Relaxed surfaces of CaO (Fm-3m)

Miller indices refer to the conventional cell with roughly a = 4.8 Å. A slab's termination, or an adsorbate's site, needn't be the most stable one. Unless it was free, the lattice is the bulk crystal's, which may come from another functional.

A (111) slab (10 Ca and 10 O atoms), relaxed in r2SCAN+rVV10:
20
Lattice="3.38 0 0 0 5.8543 0 0 0 28.8187" pbc="T T F"
Ca 0 5.683 7.833
O 1.69 0.795 8.785
O 0 4.02 9.058
Ca 0 2.028 10.142
Ca 1.69 4.845 10.382
O 1.69 2.893 11.624
O 0 0.024 11.673
Ca 1.69 0.99 13.005
Ca 0 3.888 13.052
O 0 1.951 14.409
O 1.69 4.879 14.409
Ca 0 0.015 15.766
Ca 1.69 2.913 15.813
O 0 3.879 17.146
O 1.69 1.01 17.195
Ca 1.69 4.912 18.436
Ca 0 1.875 18.677
O 0 5.737 19.761
O 1.69 3.108 20.033
Ca 0 4.074 20.986

A (111) slab with Ca beyond the crystal's formula (6 Ca and 5 O atoms, net moment 0.9 μB), relaxed in r2SCAN+rVV10:
11
Lattice="3.38 0 0 -1.69 2.9271 0 0 0 28.8187" pbc="T T F"
Ca 0 0 7.485
O 1.69 0.976 8.882
Ca 0 1.951 10.272
O 0 0 11.648
Ca 1.69 0.976 13.03
O 0 1.951 14.409
Ca 0 0 15.789
O 1.69 0.976 17.171
Ca 0 1.951 18.547
O 0 0 19.937
Ca 1.69 0.976 21.334

A (111) slab with O4 beyond the crystal's formula (8 Ca and 12 O atoms), relaxed in r2SCAN+rVV10:
20
Lattice="3.38 0 0 0 5.8543 0 0 0 28.8187" pbc="T T F"
O 0 4.482 7.666
Ca 1.69 3.568 8.631
O 1.69 1.122 9.048
O 1.69 0.966 10.377
O 0 3.832 10.406
Ca 1.69 4.825 11.612
Ca 0 2.004 11.669
O 0 0.017 13.024
O 1.69 2.909 13.038
Ca 1.69 0.961 14.403
Ca 0 3.918 14.416
O 0 1.969 15.78
O 1.69 4.862 15.795
Ca 1.69 2.875 17.149
Ca 0 0.053 17.207
O 1.69 1.047 18.412
O 0 3.912 18.442
O 0 3.757 19.771
Ca 0 1.311 20.188
O 1.69 0.396 21.153

A (111) slab with O4 beyond the crystal's formula (8 Ca and 12 O atoms, net moment 4 μB), relaxed in r2SCAN+rVV10:
20
Lattice="3.38 0 0 0 5.8543 0 0 0 28.8187" pbc="T T F"
O 0 3.781 7.521
Ca 1.69 3.183 8.755
O 1.69 0.673 9.103
O 1.69 1.095 10.377
O 0 3.782 10.4
Ca 1.69 4.833 11.536
Ca 0 2.02 11.748
O 0 0.007 13.009
O 1.69 2.918 13.054
Ca 1.69 0.939 14.412
Ca 0 3.939 14.407
O 0 1.961 15.765
O 1.69 4.872 15.81
Ca 1.69 2.858 17.071
Ca 0 0.045 17.282
O 1.69 1.096 18.419
O 0 3.784 18.442
O 0 4.205 19.716
Ca 0 1.696 20.063
O 1.69 1.097 21.298
